Relaxed structures from a DFT study of Nb on Se's site in free-standing monolayer 2H-WSe2

They can include metastable forms and reference structures, such as a clean host or a free molecule. Learned potentials proposed many of the starting structures, and made any amorphous part.

A slab (NbSe71W36, charge -1, net moment 2 μB), relaxed in r2SCAN+rVV10:
108
Lattice="19.7951 0 0 -9.8975 17.143 0 0 0 19" pbc="T T F"
Se 0.001 1.904 7.653
Se 3.332 1.887 7.817
Se 16.468 1.888 7.817
Se -1.648 4.796 7.817
Se 1.652 4.796 7.817
Se -8.216 16.172 7.817
Se 8.22 16.173 7.818
Se 6.607 1.909 7.899
Se 9.9 1.908 7.916
Se 13.192 1.909 7.899
Se 4.956 4.765 7.887
Se 8.252 4.763 7.922
Se 11.546 4.763 7.922
Se 14.842 4.765 7.887
Se -3.304 7.622 7.899
Se 3.308 7.622 7.9
Se 6.602 7.62 7.922
Se 9.899 7.619 7.93
Se 13.196 7.62 7.922
Se 0.002 7.662 7.856
Se -4.95 10.474 7.916
Se -1.65 10.484 7.903
Se 1.655 10.484 7.903
Se 4.954 10.474 7.917
Se 8.25 10.473 7.922
Se 11.549 10.473 7.922
Se -6.597 13.325 7.899
Se -3.291 13.326 7.902
Se 0.002 13.333 7.906
Se 3.296 13.326 7.903
Se 6.601 13.325 7.9
Se 9.899 13.326 7.887
Se -4.908 16.168 7.856
Se -1.638 16.188 7.903
Se 1.643 16.189 7.903
Se 4.914 16.169 7.857
W 0.003 0.093 9.411
W -1.568 2.811 9.411
W 1.571 2.809 9.41
W 4.928 2.855 9.533
W 14.871 2.855 9.534
W -3.285 5.695 9.533
W 0.001 5.745 9.492
W 3.288 5.694 9.534
W -8.256 14.306 9.533
W 8.26 14.306 9.534
W -6.569 17.126 9.492
W 6.574 17.128 9.493
W 9.9 -0.001 9.574
W 8.245 2.853 9.579
W 11.554 2.853 9.579
W 6.592 5.709 9.577
W 9.899 5.713 9.591
W 13.206 5.709 9.577
W -4.941 8.569 9.579
W -1.642 8.571 9.554
W 1.646 8.571 9.555
W 4.945 8.568 9.58
W 8.249 8.572 9.591
W 11.55 8.572 9.591
W -6.596 11.434 9.579
W -3.297 11.428 9.574
W 0.002 11.429 9.57
W 3.301 11.428 9.575
W 6.6 11.435 9.58
W 9.899 11.437 9.577
W -4.944 14.29 9.554
W -1.647 14.285 9.57
W 1.651 14.285 9.57
W 4.948 14.29 9.555
W -3.3 17.137 9.554
W 3.304 17.138 9.555
Se 3.181 1.883 11.147
Se 16.618 1.885 11.149
Se -1.571 4.668 11.148
Se 1.572 4.666 11.148
Se -8.287 16.304 11.147
Se 8.293 16.306 11.149
Se 6.562 1.901 11.219
Se 9.899 1.901 11.242
Se 13.237 1.901 11.219
Se 4.917 4.742 11.216
Se 14.881 4.743 11.216
Se 8.239 4.755 11.246
Se 11.56 4.755 11.246
Se -3.276 7.587 11.219
Se 0.002 7.603 11.207
Se 3.279 7.587 11.219
Se 6.589 7.612 11.247
Se 13.21 7.613 11.246
Se -4.944 10.478 11.242
Se -1.646 10.468 11.231
Se 1.65 10.467 11.231
Se 4.948 10.477 11.243
Se 8.25 10.488 11.247
Se 11.55 10.489 11.246
Se -3.303 13.338 11.231
Se 0.002 13.333 11.235
Se 3.307 13.339 11.232
Se -6.612 13.367 11.219
Se 6.617 13.368 11.22
Se 9.9 13.371 11.216
Se -4.96 16.198 11.207
Se -1.656 16.193 11.231
Se 1.66 16.193 11.231
Se 4.965 16.198 11.208
Nb 0.003 1.905 11.347
Se 9.9 7.619 11.255

A slab (NbSe71W36, charge -1), relaxed in r2SCAN+rVV10:
108
Lattice="19.7951 0 0 -9.8975 17.143 0 0 0 19" pbc="T T F"
Se 0.002 1.878 7.659
Se 3.34 1.886 7.844
Se 16.458 1.887 7.844
Se 6.609 1.91 7.937
Se 13.187 1.91 7.937
Se -1.633 4.791 7.86
Se 1.635 4.792 7.858
Se 4.952 4.766 7.925
Se 14.843 4.766 7.924
Se -3.3 7.616 7.94
Se 3.301 7.616 7.94
Se 0 7.695 7.85
Se -1.652 10.487 7.942
Se 1.653 10.487 7.942
Se -6.596 13.321 7.939
Se -3.294 13.33 7.942
Se 0.001 13.337 7.946
Se 3.296 13.33 7.942
Se 6.599 13.322 7.94
Se 9.898 13.321 7.929
Se -8.215 16.161 7.851
Se -4.921 16.172 7.909
Se -1.641 16.191 7.946
Se 1.642 16.19 7.946
Se 4.92 16.171 7.906
Se 8.216 16.162 7.85
Se 9.898 1.911 7.953
Se 8.251 4.763 7.961
Se 11.545 4.763 7.961
Se 6.597 7.62 7.963
Se 9.898 7.617 7.971
Se 13.198 7.62 7.963
Se -4.948 10.473 7.958
Se 4.949 10.473 7.959
Se 8.247 10.47 7.964
Se 11.548 10.47 7.964
W 0 0.08 9.434
W -1.548 2.781 9.436
W 1.554 2.784 9.434
W 3.306 0.006 9.528
W 16.486 0.006 9.527
W 0 5.827 9.528
W 6.596 0.001 9.595
W 9.898 0.008 9.615
W 13.201 0 9.594
W 4.924 2.854 9.566
W 8.247 2.853 9.619
W 11.549 2.853 9.619
W 14.872 2.854 9.565
W -3.276 5.685 9.567
W 3.276 5.684 9.568
W 6.59 5.71 9.616
W 9.898 5.713 9.632
W 13.205 5.711 9.616
W -4.936 8.565 9.62
W -1.625 8.568 9.589
W 1.626 8.567 9.589
W 4.937 8.564 9.621
W 8.246 8.568 9.632
W 11.55 8.568 9.632
W -6.598 11.433 9.621
W -3.297 11.436 9.615
W 0.001 11.433 9.609
W 3.297 11.436 9.615
W 6.599 11.434 9.622
W 9.898 11.437 9.619
W -4.947 14.286 9.597
W -1.651 14.284 9.611
W 1.652 14.284 9.611
W 4.948 14.288 9.597
W 8.261 14.299 9.577
W 11.536 14.296 9.576
Se 3.171 1.894 11.182
Se 16.628 1.893 11.182
Se -1.535 4.656 11.165
Se 1.536 4.656 11.168
Se -4.974 16.206 11.237
Se 4.973 16.207 11.238
Se -8.29 16.287 11.195
Se 8.289 16.292 11.196
Nb 0.006 1.872 11.341
Se 6.559 1.906 11.257
Se 9.898 1.904 11.286
Se 13.238 1.905 11.256
Se 4.908 4.742 11.252
Se 14.888 4.742 11.251
Se 8.237 4.755 11.287
Se 11.559 4.755 11.286
Se -3.266 7.579 11.253
Se 0 7.631 11.276
Se 3.266 7.579 11.254
Se 6.582 7.61 11.287
Se 9.898 7.618 11.296
Se 13.214 7.61 11.286
Se -4.942 10.475 11.281
Se -1.647 10.467 11.267
Se 1.648 10.467 11.268
Se 4.943 10.476 11.281
Se 8.247 10.485 11.287
Se 11.549 10.484 11.287
Se -3.306 13.341 11.275
Se 0.001 13.335 11.275
Se 3.307 13.342 11.276
Se -6.612 13.363 11.262
Se 6.614 13.365 11.262
Se 9.898 13.363 11.259
Se -1.658 16.195 11.27
Se 1.66 16.195 11.27

A slab (NbSe71W36, charge -1, net moment 2 μB), relaxed in HSE06:
108
Lattice="19.7233 0 0 -9.8616 17.0809 0 0 0 19" pbc="T T F"
Se 0 1.898 7.649
Se 3.318 1.881 7.787
Se 16.408 1.883 7.79
Se -1.646 4.777 7.789
Se 1.644 4.779 7.788
Se 0 7.631 7.828
Se -8.189 16.113 7.787
Se -4.895 16.111 7.827
Se 4.898 16.113 7.829
Se 8.19 16.115 7.789
Se 6.58 1.903 7.867
Se 9.862 1.902 7.883
Se 13.143 1.903 7.867
Se 4.935 4.748 7.858
Se 8.219 4.746 7.889
Se 11.502 4.746 7.889
Se 14.786 4.748 7.856
Se -3.295 7.594 7.866
Se 3.294 7.593 7.869
Se 6.576 7.593 7.89
Se 9.861 7.592 7.897
Se 13.146 7.593 7.888
Se -4.934 10.436 7.882
Se -1.646 10.446 7.869
Se 1.648 10.446 7.871
Se 4.934 10.436 7.884
Se 8.218 10.436 7.89
Se 11.504 10.436 7.889
Se -6.576 13.277 7.866
Se -3.281 13.278 7.869
Se 0.001 13.285 7.872
Se 3.283 13.278 7.871
Se 6.577 13.278 7.869
Se 9.861 13.279 7.857
Se -1.634 16.131 7.869
Se 1.636 16.131 7.87
W 0.002 0.075 9.383
W -1.578 2.81 9.386
W 1.58 2.808 9.381
W 9.862 0 9.537
W 4.91 2.845 9.501
W 8.213 2.843 9.543
W 11.51 2.844 9.543
W 14.813 2.846 9.501
W -3.277 5.677 9.501
W -0.002 5.719 9.459
W 3.274 5.675 9.503
W 6.566 5.689 9.542
W 13.156 5.689 9.541
W -4.926 8.538 9.542
W -1.64 8.541 9.518
W 1.639 8.541 9.52
W 4.926 8.538 9.545
W -6.574 11.392 9.542
W -3.287 11.387 9.536
W 0 11.388 9.533
W 3.287 11.387 9.538
W 6.574 11.393 9.545
W 9.862 11.396 9.542
W -4.928 14.237 9.517
W -1.642 14.233 9.532
W 1.643 14.234 9.533
W 4.929 14.238 9.52
W -8.227 14.252 9.501
W 8.228 14.254 9.503
W -6.552 17.067 9.457
W -3.289 17.076 9.518
W 3.289 17.077 9.519
W 6.553 17.07 9.46
W 9.861 5.692 9.554
W 8.217 8.541 9.555
W 11.506 8.541 9.554
Se 3.174 1.875 11.112
Se 16.548 1.88 11.114
Se -1.572 4.658 11.113
Se 1.567 4.655 11.113
Se -8.255 16.239 11.112
Se 8.258 16.242 11.114
Se 6.539 1.894 11.18
Se 9.862 1.894 11.202
Se 13.184 1.895 11.181
Se 4.899 4.726 11.179
Se 8.208 4.738 11.207
Se 11.515 4.739 11.206
Se 14.823 4.727 11.178
Se -3.267 7.563 11.18
Se -0.001 7.574 11.166
Se 3.266 7.562 11.182
Se 6.564 7.585 11.208
Se 9.862 7.591 11.215
Se 13.159 7.586 11.206
Se -4.928 10.44 11.202
Se -1.642 10.431 11.191
Se 1.642 10.431 11.192
Se 4.928 10.44 11.204
Se 8.218 10.45 11.208
Se 11.506 10.45 11.206
Se -6.588 13.317 11.18
Se -3.293 13.29 11.19
Se 0 13.285 11.194
Se 3.293 13.291 11.192
Se 6.59 13.318 11.182
Se 9.863 13.321 11.179
Se -4.945 16.14 11.165
Se -1.651 16.134 11.19
Se 1.651 16.134 11.191
Se 4.946 16.142 11.167
Nb 0.015 1.896 11.351

A slab (NbSe71W36, charge -1), relaxed in HSE06:
108
Lattice="19.7233 0 0 -9.8616 17.0809 0 0 0 19" pbc="T T F"
Se -0.001 1.895 7.655
Se 3.319 1.879 7.806
Se 16.405 1.882 7.805
Se -1.644 4.775 7.813
Se 1.643 4.78 7.809
Se -0.001 7.637 7.844
Se -8.192 16.114 7.812
Se -4.893 16.109 7.845
Se 4.898 16.112 7.848
Se 8.19 16.112 7.807
Se 6.58 1.903 7.889
Se 9.862 1.902 7.904
Se 13.143 1.903 7.888
Se 4.936 4.748 7.877
Se 8.22 4.746 7.912
Se 11.503 4.747 7.912
Se 14.787 4.749 7.878
Se -3.294 7.592 7.891
Se 3.294 7.593 7.89
Se 6.577 7.593 7.912
Se 9.862 7.592 7.92
Se 13.147 7.593 7.913
Se -4.935 10.436 7.907
Se -1.647 10.446 7.893
Se 1.647 10.447 7.892
Se 4.935 10.436 7.905
Se 8.219 10.435 7.913
Se 11.505 10.435 7.913
Se -6.578 13.277 7.891
Se -3.282 13.278 7.892
Se 0 13.285 7.894
Se 3.283 13.278 7.891
Se 6.577 13.277 7.89
Se 9.862 13.278 7.88
Se -1.634 16.13 7.891
Se 1.636 16.131 7.891
W -0.005 0.087 9.402
W -1.572 2.795 9.402
W 1.571 2.801 9.398
W 4.909 2.847 9.521
W 14.814 2.846 9.521
W -3.276 5.673 9.524
W -0.001 5.731 9.48
W 3.276 5.673 9.522
W -1.638 8.54 9.541
W 1.637 8.54 9.54
W -4.928 14.238 9.541
W 4.929 14.238 9.54
W -8.229 14.253 9.525
W 8.229 14.253 9.523
W -6.547 17.063 9.478
W -3.29 17.075 9.54
W 3.29 17.077 9.539
W 6.555 17.07 9.477
W 9.862 0 9.559
W 8.213 2.843 9.565
W 11.51 2.843 9.565
W 6.566 5.688 9.564
W 9.862 5.692 9.577
W 13.157 5.688 9.564
W -4.925 8.537 9.567
W 4.925 8.538 9.566
W 8.217 8.541 9.578
W 11.506 8.541 9.578
W -6.574 11.393 9.567
W -3.287 11.387 9.56
W 0 11.388 9.555
W 3.288 11.388 9.559
W 6.574 11.393 9.566
W 9.862 11.396 9.565
W -1.642 14.233 9.555
W 1.643 14.234 9.554
Se 3.171 1.873 11.131
Se 16.55 1.876 11.134
Se -1.563 4.649 11.132
Se 1.563 4.653 11.13
Se -8.259 16.248 11.133
Se 8.257 16.243 11.134
Se 6.538 1.894 11.201
Se 9.862 1.894 11.224
Se 13.186 1.894 11.201
Se 4.899 4.726 11.201
Se 8.207 4.738 11.229
Se 11.516 4.738 11.229
Se 14.824 4.725 11.201
Se -3.265 7.56 11.203
Se 0 7.578 11.192
Se 3.265 7.56 11.202
Se 6.563 7.585 11.229
Se 9.861 7.591 11.239
Se 13.16 7.585 11.23
Se -4.927 10.44 11.226
Se -1.642 10.431 11.213
Se 1.642 10.431 11.212
Se 4.928 10.44 11.225
Se 8.217 10.45 11.23
Se 11.505 10.45 11.231
Se -6.59 13.319 11.204
Se -3.293 13.291 11.213
Se 0.001 13.285 11.216
Se 3.294 13.291 11.212
Se 6.59 13.318 11.202
Se 9.861 13.322 11.203
Se -4.944 16.139 11.19
Se -1.651 16.134 11.212
Se 1.652 16.134 11.212
Se 4.948 16.142 11.185
Nb 0.02 1.912 11.345

A slab (NbSe71W36, charge -2, net moment 3 μB), relaxed in r2SCAN+rVV10:
108
Lattice="19.7951 0 0 -9.8975 17.143 0 0 0 19" pbc="T T F"
Se 0.004 1.906 7.657
Se 3.337 1.881 7.827
Se 16.469 1.885 7.828
Se -1.654 4.794 7.817
Se 1.646 4.802 7.83
Se -8.218 16.167 7.814
Se 8.215 16.177 7.828
Se 6.608 1.907 7.912
Se 9.901 1.908 7.932
Se 13.192 1.91 7.913
Se 4.953 4.764 7.898
Se 8.249 4.764 7.941
Se 11.543 4.763 7.935
Se 14.842 4.768 7.905
Se -3.306 7.622 7.916
Se 3.306 7.623 7.916
Se 6.601 7.619 7.942
Se 13.194 7.62 7.943
Se 0.001 7.664 7.87
Se -4.953 10.472 7.93
Se -1.653 10.484 7.921
Se 1.652 10.482 7.916
Se 4.954 10.476 7.936
Se 8.246 10.472 7.937
Se 11.546 10.474 7.944
Se -6.598 13.323 7.915
Se -3.292 13.324 7.92
Se 0.002 13.332 7.924
Se 3.296 13.324 7.923
Se 6.602 13.326 7.916
Se 9.901 13.327 7.907
Se -4.906 16.166 7.868
Se -1.641 16.186 7.913
Se 1.641 16.19 7.922
Se 4.908 16.165 7.862
Se 9.897 7.619 7.951
W 0.011 0.089 9.41
W -1.566 2.817 9.415
W 1.572 2.808 9.412
W 4.931 2.857 9.542
W 14.874 2.853 9.544
W -3.273 5.692 9.545
W -0.018 5.742 9.502
W 3.29 5.693 9.546
W -8.25 14.318 9.544
W 8.259 14.314 9.547
W -6.582 17.114 9.498
W 6.557 17.122 9.503
W 8.244 2.851 9.593
W 11.556 2.858 9.593
W 6.579 5.704 9.592
W 9.901 5.71 9.608
W 13.198 5.705 9.591
W -4.941 8.573 9.596
W -1.642 8.567 9.568
W 1.644 8.574 9.569
W 4.942 8.569 9.596
W 8.246 8.576 9.609
W 11.548 8.572 9.609
W -6.591 11.434 9.596
W -3.306 11.424 9.589
W 0.006 11.425 9.585
W 3.292 11.422 9.59
W 6.604 11.435 9.596
W 9.889 11.435 9.593
W -4.946 14.29 9.566
W -1.648 14.289 9.583
W 1.651 14.285 9.584
W 4.951 14.297 9.568
W -3.296 17.136 9.565
W -0.009 17.14 9.588
W 3.311 17.138 9.567
Se 3.178 1.878 11.149
Se 6.56 1.899 11.228
Se 13.239 1.902 11.229
Se 16.621 1.885 11.153
Se -1.571 4.657 11.165
Se 1.565 4.665 11.151
Se 4.91 4.736 11.23
Se 14.885 4.742 11.222
Se -3.275 7.585 11.231
Se 0.001 7.599 11.219
Se 3.276 7.585 11.23
Se -1.648 10.466 11.242
Se 1.646 10.464 11.249
Se -3.305 13.338 11.242
Se 0.001 13.333 11.246
Se 3.308 13.338 11.241
Se -6.613 13.37 11.231
Se 6.618 13.372 11.232
Se 9.903 13.379 11.223
Se -4.963 16.2 11.214
Se -1.66 16.192 11.246
Se 1.658 16.196 11.239
Se 4.962 16.198 11.226
Se -8.295 16.313 11.163
Se 8.292 16.315 11.152
Nb 0.02 1.899 11.343
Se 9.9 1.901 11.253
Se 8.234 4.754 11.258
Se 11.558 4.753 11.264
Se 6.586 7.609 11.26
Se 9.897 7.618 11.27
Se 13.209 7.61 11.259
Se -4.946 10.476 11.26
Se 4.948 10.479 11.256
Se 8.246 10.489 11.266
Se 11.546 10.491 11.259

A slab (NbSe71W36, charge -2, net moment 3 μB), relaxed in r2SCAN+rVV10:
108
Lattice="19.7951 0 0 -9.8975 17.143 0 0 0 19" pbc="T T F"
Se 0.001 1.903 7.656
Se 3.34 1.887 7.806
Se 16.472 1.898 7.821
Se -1.653 4.787 7.825
Se 1.638 4.801 7.823
Se -8.21 16.164 7.814
Se 8.209 16.181 7.827
Se 6.609 1.908 7.904
Se 9.9 1.911 7.922
Se 13.191 1.91 7.908
Se 4.951 4.762 7.899
Se 8.245 4.766 7.936
Se 11.541 4.764 7.931
Se 14.837 4.766 7.9
Se -3.307 7.622 7.907
Se 3.305 7.617 7.914
Se 6.598 7.624 7.932
Se 9.894 7.621 7.943
Se 13.191 7.624 7.928
Se 0 7.663 7.862
Se -4.952 10.471 7.923
Se -1.653 10.484 7.916
Se 1.655 10.481 7.917
Se 4.952 10.474 7.933
Se 8.245 10.476 7.935
Se 11.542 10.477 7.935
Se -6.595 13.322 7.903
Se -3.289 13.327 7.905
Se 0.005 13.331 7.918
Se 3.298 13.329 7.914
Se 6.601 13.329 7.915
Se 9.897 13.332 7.895
Se -4.905 16.165 7.86
Se -1.637 16.187 7.908
Se 1.642 16.19 7.917
Se 4.913 16.17 7.867
W 0.014 0.088 9.404
W -1.569 2.809 9.424
W 1.584 2.802 9.399
W 16.458 0.006 9.502
W 4.926 2.842 9.536
W 14.875 2.85 9.54
W -3.283 5.695 9.54
W 3.279 5.687 9.544
W -0.018 5.753 9.501
W -8.25 14.303 9.535
W 8.263 14.312 9.545
W -6.575 17.138 9.487
W 9.893 0.007 9.581
W 8.245 2.849 9.586
W 11.551 2.853 9.587
W 6.581 5.717 9.586
W 9.897 5.714 9.599
W 13.197 5.718 9.583
W -4.946 8.566 9.586
W -1.641 8.564 9.562
W 1.641 8.565 9.566
W 4.944 8.563 9.592
W 8.242 8.573 9.602
W 11.549 8.572 9.599
W -6.594 11.436 9.585
W -3.305 11.436 9.58
W 0.003 11.427 9.579
W 3.297 11.436 9.586
W 6.6 11.438 9.592
W 9.89 11.449 9.586
W -4.941 14.284 9.556
W -1.649 14.283 9.575
W 1.655 14.283 9.579
W 4.947 14.294 9.567
W -3.297 17.139 9.556
W 3.309 17.14 9.563
Se 1.557 4.659 11.147
Se -8.284 16.309 11.146
Se 8.291 16.321 11.148
Se 3.171 1.879 11.151
Se 6.562 1.898 11.222
Se 9.898 1.903 11.25
Se 13.235 1.904 11.225
Se 16.616 1.897 11.162
Se -1.582 4.665 11.156
Se 4.911 4.731 11.218
Se 14.877 4.743 11.216
Se 8.232 4.756 11.248
Se -3.28 7.587 11.224
Se -0.003 7.602 11.22
Se 3.274 7.581 11.228
Se -4.946 10.476 11.246
Se -1.652 10.468 11.233
Se 1.648 10.465 11.239
Se 11.545 10.493 11.248
Se -3.305 13.341 11.237
Se 0.001 13.333 11.239
Se 3.308 13.342 11.243
Se -6.61 13.368 11.221
Se 6.618 13.374 11.228
Se 9.904 13.381 11.222
Se -4.963 16.198 11.2
Se -1.658 16.192 11.235
Se 1.657 16.197 11.234
Se 4.965 16.202 11.219
Nb 0.064 1.875 11.344
Se 11.556 4.756 11.252
Se 6.585 7.613 11.259
Se 9.897 7.62 11.262
Se 13.206 7.616 11.254
Se 4.946 10.477 11.251
Se 8.248 10.492 11.257

A slab (NbSe71W36, charge -2, net moment 1 μB), relaxed in r2SCAN+rVV10:
108
Lattice="19.7951 0 0 -9.8975 17.143 0 0 0 19" pbc="T T F"
Se 0.001 1.904 7.652
Se 3.343 1.887 7.807
Se 16.474 1.899 7.829
Se -1.655 4.783 7.83
Se 1.64 4.796 7.821
Se -8.21 16.163 7.808
Se 8.211 16.18 7.82
Se 6.611 1.909 7.899
Se 9.901 1.909 7.922
Se 13.19 1.909 7.902
Se 4.951 4.767 7.897
Se 8.248 4.767 7.931
Se 11.541 4.765 7.928
Se 14.836 4.768 7.895
Se -3.306 7.623 7.903
Se 3.304 7.616 7.915
Se 6.596 7.623 7.937
Se 9.893 7.622 7.94
Se 13.191 7.624 7.928
Se -0.001 7.656 7.869
Se -4.95 10.472 7.923
Se -1.649 10.481 7.913
Se 1.655 10.479 7.919
Se 4.952 10.474 7.934
Se 8.244 10.477 7.937
Se 11.544 10.475 7.932
Se -6.596 13.321 7.9
Se -3.289 13.323 7.907
Se 0.006 13.329 7.916
Se 3.299 13.327 7.918
Se 6.602 13.33 7.915
Se 9.895 13.329 7.896
Se -4.904 16.165 7.855
Se -1.635 16.187 7.907
Se 1.645 16.187 7.913
Se 4.915 16.172 7.868
W 0.015 0.089 9.396
W -1.56 2.805 9.434
W 1.582 2.797 9.398
W 16.466 0 9.5
W 4.932 2.849 9.531
W 14.865 2.855 9.537
W -3.288 5.699 9.538
W -0.014 5.739 9.501
W 3.277 5.685 9.544
W -8.251 14.305 9.532
W 8.262 14.319 9.543
W -6.572 17.13 9.481
W 9.9 -0.001 9.578
W 13.203 0 9.561
W 8.243 2.852 9.582
W 11.555 2.856 9.583
W 6.587 5.709 9.585
W 9.896 5.715 9.597
W 13.199 5.714 9.58
W -4.944 8.565 9.583
W -1.647 8.566 9.562
W 1.642 8.564 9.567
W 4.939 8.565 9.594
W 8.245 8.573 9.602
W 11.546 8.573 9.597
W -6.596 11.437 9.583
W -3.297 11.428 9.578
W 0.002 11.427 9.579
W 3.299 11.429 9.588
W 6.598 11.44 9.594
W 9.897 11.443 9.585
W -4.945 14.287 9.552
W -1.646 14.283 9.573
W 1.652 14.285 9.579
W 4.951 14.296 9.566
W -3.298 17.139 9.551
Se 3.183 1.878 11.141
Se 1.557 4.65 11.15
Se -8.282 16.308 11.139
Se 8.297 16.328 11.149
Se 6.562 1.898 11.217
Se 9.899 1.902 11.242
Se 13.234 1.906 11.223
Se 16.609 1.9 11.155
Se -1.588 4.665 11.155
Se 4.913 4.734 11.217
Se 14.876 4.744 11.215
Se 8.236 4.754 11.248
Se 11.556 4.757 11.249
Se -3.282 7.586 11.224
Se -0.005 7.596 11.216
Se 3.273 7.578 11.229
Se 13.206 7.614 11.249
Se -4.945 10.476 11.242
Se -1.649 10.466 11.235
Se 1.646 10.464 11.24
Se 11.548 10.491 11.249
Se -3.306 13.339 11.23
Se 0.001 13.333 11.239
Se 3.308 13.343 11.24
Se -6.611 13.37 11.218
Se 6.62 13.377 11.228
Se 9.904 13.379 11.218
Se -4.963 16.199 11.195
Se -1.657 16.194 11.229
Se 1.659 16.195 11.234
Se 4.966 16.206 11.214
Nb 0.085 1.85 11.348
Se 6.585 7.61 11.255
Se 9.897 7.62 11.261
Se 4.946 10.477 11.253
Se 8.249 10.493 11.254

A slab (NbSe71W36, charge -2, net moment 1 μB), relaxed in HSE06:
108
Lattice="19.7233 0 0 -9.8616 17.0809 0 0 0 19" pbc="T T F"
Se -0.001 1.897 7.649
Se 3.324 1.878 7.787
Se 16.413 1.887 7.8
Se -1.651 4.772 7.795
Se 1.638 4.78 7.794
Se 0 7.628 7.839
Se -8.188 16.107 7.785
Se -4.892 16.109 7.831
Se 4.901 16.115 7.843
Se 8.189 16.121 7.796
Se 6.583 1.902 7.875
Se 9.864 1.902 7.895
Se 13.144 1.903 7.876
Se 4.932 4.748 7.867
Se 8.217 4.747 7.903
Se 11.5 4.746 7.899
Se 14.784 4.749 7.866
Se -3.295 7.595 7.874
Se 3.293 7.59 7.884
Se 6.574 7.592 7.906
Se 9.858 7.592 7.91
Se 13.143 7.594 7.898
Se -4.934 10.435 7.892
Se -1.645 10.445 7.881
Se 1.649 10.443 7.885
Se 4.936 10.437 7.901
Se 8.215 10.437 7.904
Se 11.502 10.435 7.9
Se -6.575 13.275 7.872
Se -3.279 13.275 7.878
Se 0.005 13.284 7.885
Se 3.286 13.279 7.887
Se 6.58 13.281 7.883
Se 9.86 13.281 7.87
Se -1.632 16.13 7.879
Se 1.639 16.13 7.883
W 0.013 0.075 9.381
W -1.573 2.812 9.396
W 1.582 2.801 9.374
W 9.863 -0.001 9.545
W 13.154 0.001 9.529
W 4.91 2.843 9.505
W 14.814 2.845 9.508
W -3.275 5.678 9.505
W -0.014 5.713 9.465
W 3.27 5.668 9.511
W 13.153 5.691 9.547
W -4.927 8.536 9.549
W -1.64 8.538 9.526
W 1.637 8.536 9.53
W -6.575 11.393 9.549
W -3.288 11.385 9.543
W 0.001 11.386 9.543
W -4.928 14.236 9.521
W -1.641 14.233 9.54
W 1.646 14.234 9.544
W 4.934 14.241 9.532
W -8.221 14.255 9.504
W 8.229 14.264 9.513
W -6.556 17.062 9.455
W -3.288 17.076 9.522
W 6.554 17.077 9.469
W 8.213 2.842 9.551
W 11.513 2.845 9.551
W 6.56 5.686 9.552
W 9.86 5.692 9.564
W 4.922 8.537 9.557
W 8.216 8.542 9.567
W 11.505 8.542 9.563
W 3.287 11.387 9.551
W 6.576 11.397 9.557
W 9.861 11.396 9.551
Se 3.171 1.869 11.108
Se 16.549 1.888 11.12
Se 1.555 4.644 11.114
Se -1.582 4.656 11.12
Se -8.253 16.239 11.113
Se 8.265 16.254 11.12
Se 6.538 1.891 11.183
Se 9.864 1.895 11.206
Se 13.186 1.898 11.188
Se 4.895 4.72 11.185
Se 8.205 4.737 11.212
Se 11.515 4.739 11.212
Se 14.823 4.729 11.18
Se -3.269 7.561 11.184
Se -0.004 7.568 11.172
Se 3.262 7.555 11.189
Se 6.562 7.582 11.215
Se 9.862 7.591 11.222
Se 13.158 7.586 11.211
Se -4.928 10.439 11.205
Se -1.644 10.429 11.196
Se 1.64 10.427 11.2
Se 4.929 10.441 11.212
Se 8.219 10.452 11.216
Se 11.506 10.45 11.212
Se -6.587 13.318 11.182
Se -3.294 13.289 11.193
Se 0.001 13.285 11.2
Se 3.295 13.293 11.2
Se 6.595 13.323 11.192
Se 9.867 13.326 11.182
Se -4.947 16.14 11.163
Se -1.652 16.134 11.194
Se 1.653 16.136 11.198
Se 4.95 16.146 11.175
Nb 0.063 1.883 11.351
